Relaxed structures from a DFT study of gaseous TiOBr; name: bromooxotitanium

They can include metastable forms and fragments. An ion may have rearranged or come apart. Learned potentials proposed many of the starting structures.

The neutral form of TiOBr (1 Br, 1 O and 1 Ti atoms, doublet), relaxed in ωB97X-D3(BJ):
3
pbc="F F F"
Ti -0.444 0.084 -0.312
O -0.971 -1.432 -0.359
Br 1.414 1.348 0.67

The cation of TiOBr (1 Br, 1 O and 1 Ti atoms, charge +1, singlet), relaxed in ωB97X-D3(BJ):
3
pbc="F F F"
Ti -0.591 0.25 -0.401
O -0.699 -1.277 -0.204
Br 1.291 1.027 0.605

The anion of TiOBr (1 Br, 1 O and 1 Ti atoms, charge -1, triplet), relaxed in ωB97X-D3(BJ):
3
pbc="F F F"
Ti -0.537 0.162 -0.37
O -0.933 -1.433 -0.353
Br 1.47 1.271 0.723
